Relaxed crystal structures

Ta2CS (P63/mmc), relaxed in r2SCAN:
{"group": "P6_3/mmc", "cell": {"a": 3.312, "c": 11.497}, "sites": [["Ta", "4f", "1/3", "2/3", 0.0932], ["S", "2d", "1/3", "2/3", 0.75], ["C", "2a", 0, 0, 0]]}

Ta2CSe (P-3m1), relaxed in r2SCAN:
{"group": "P-3m1", "cell": {"a": 3.24, "c": 14.309}, "sites": [["Ta", "2d", "1/3", "2/3", 0.0857], ["C", "2c", 0, 0, 0.1674], ["Ta", "2d", "2/3", "1/3", 0.252], ["Se", "2d", "1/3", "2/3", 0.3761]]}

Ta2CS (P-3m1), relaxed in r2SCAN:
{"group": "P-3m1", "cell": {"a": 3.211, "c": 13.875}, "sites": [["Ta", "2d", "1/3", "2/3", 0.0887], ["C", "2c", 0, 0, 0.1732], ["Ta", "2d", "2/3", "1/3", 0.2621], ["S", "2d", "1/3", "2/3", 0.3784]]}

Ta2CSe (R-3m), relaxed in r2SCAN:
{"group": "R-3m", "cell": {"a": 3.211, "c": 43.315}, "sites": [["Ta", "6c", 0, 0, 0.3619], ["C", "6c", 0, 0, 0.055], ["Ta", "6c", 0, 0, 0.2488], ["Se", "6c", 0, 0, 0.1262]]}

Ta2PdC (P-3m1), relaxed in r2SCAN:
{"group": "P-3m1", "cell": {"a": 3.094, "c": 13.765}, "sites": [["Ta", "2d", "1/3", "2/3", 0.09], ["C", "2c", 0, 0, 0.1804], ["Ta", "2d", "2/3", "1/3", 0.2712], ["Pd", "2d", "1/3", "2/3", 0.4208]]}

Ta2Pd2C (P-3m1), no spin, relaxed in r2SCAN:
{"group": "P-3m1", "cell": {"a": 3.064, "c": 17.959}, "sites": [["Ta", "2d", "1/3", "2/3", 0.069], ["C", "2c", 0, 0, 0.1388], ["Ta", "2d", "2/3", "1/3", 0.209], ["Pd", "2d", "1/3", "2/3", 0.324], ["Pd", "2d", "2/3", "1/3", 0.442]]}

Ta2CCl (R-3m), relaxed in r2SCAN:
{"group": "R-3m", "cell": {"a": 3.133, "c": 43.385}, "sites": [["Ta", "6c", 0, 0, 0.3609], ["C", "6c", 0, 0, 0.0567], ["Ta", "6c", 0, 0, 0.2478], ["Cl", "6c", 0, 0, 0.1277]]}

Ta2NSe (R-3m), no spin, relaxed in r2SCAN:
{"group": "R-3m", "cell": {"a": 3.171, "c": 43.21}, "sites": [["Ta", "6c", 0, 0, 0.3597], ["N", "6c", 0, 0, 0.0543], ["Ta", "6c", 0, 0, 0.2486], ["Se", "6c", 0, 0, 0.1259]]}

Ta2CS (P3m1), relaxed in r2SCAN:
{"group": "P3m1", "cell": {"a": 3.208, "c": 13.771}, "sites": [["S", "1b", "1/3", "2/3", 0.12], ["Ta", "1a", 0, 0, 0.2388], ["C", "1c", "2/3", "1/3", 0.3248], ["Ta", "1b", "1/3", "2/3", 0.4147], ["C", "1a", 0, 0, 0.514], ["Ta", "1c", "2/3", "1/3", 0.5977], ["Ta", "1b", "1/3", "2/3", 0.7719], ["S", "1c", "2/3", "1/3", 0.8856]]}

Ta2CSe (P-3m1), relaxed in r2SCAN:
{"group": "P-3m1", "cell": {"a": 3.205, "c": 14.699}, "sites": [["Ta", "2d", "1/3", "2/3", 0.0864], ["C", "2d", "2/3", "1/3", 0.1654], ["Ta", "2c", 0, 0, 0.2507], ["Se", "2d", "2/3", "1/3", 0.3746]]}

Ta2CH (P3m1), relaxed in r2SCAN:
{"group": "P3m1", "cell": {"a": 3.16, "c": 5.039}, "sites": [["C", "1a", 0, 0, 0], ["Ta", "1b", "1/3", "2/3", 0.2365], ["Ta", "1c", "2/3", "1/3", 0.7599], ["H", "1b", "1/3", "2/3", 0.6089]]}

Ta2CSe (P-3m1), relaxed in r2SCAN:
{"group": "P-3m1", "cell": {"a": 3.226, "c": 28.78}, "sites": [["C", "1a", 0, 0, 0], ["Ta", "2d", "1/3", "2/3", 0.0423], ["Se", "2c", 0, 0, 0.105], ["Se", "2d", "1/3", "2/3", 0.2284], ["Ta", "2d", "2/3", "1/3", 0.2902], ["C", "2c", 0, 0, 0.3325], ["Ta", "2d", "1/3", "2/3", 0.3735], ["Ta", "2d", "2/3", "1/3", 0.4582], ["C", "1b", 0, 0, 0.5]]}

Ta2CSe (P3m1), relaxed in r2SCAN:
{"group": "P3m1", "cell": {"a": 3.229, "c": 14.334}, "sites": [["Ta", "1b", "1/3", "2/3", 0.0859], ["C", "1a", 0, 0, 0.1651], ["Ta", "1c", "2/3", "1/3", 0.254], ["Se", "1a", 0, 0, 0.3794], ["Se", "1c", "2/3", "1/3", 0.6238], ["Ta", "1b", "1/3", "2/3", 0.7477], ["C", "1a", 0, 0, 0.8324], ["Ta", "1c", "2/3", "1/3", 0.9142]]}

Ta2CSe (P4/nmm), relaxed in r2SCAN:
{"group": "P4/nmm", "origin": 2, "cell": {"a": 3.183, "c": 12.6}, "sites": [["Ta", "2c", 0.25, 0.25, 0.0821], ["C", "2c", 0.25, 0.25, 0.9126], ["Ta", "2c", 0.25, 0.25, 0.7437], ["Se", "2c", 0.25, 0.25, 0.3692]]}
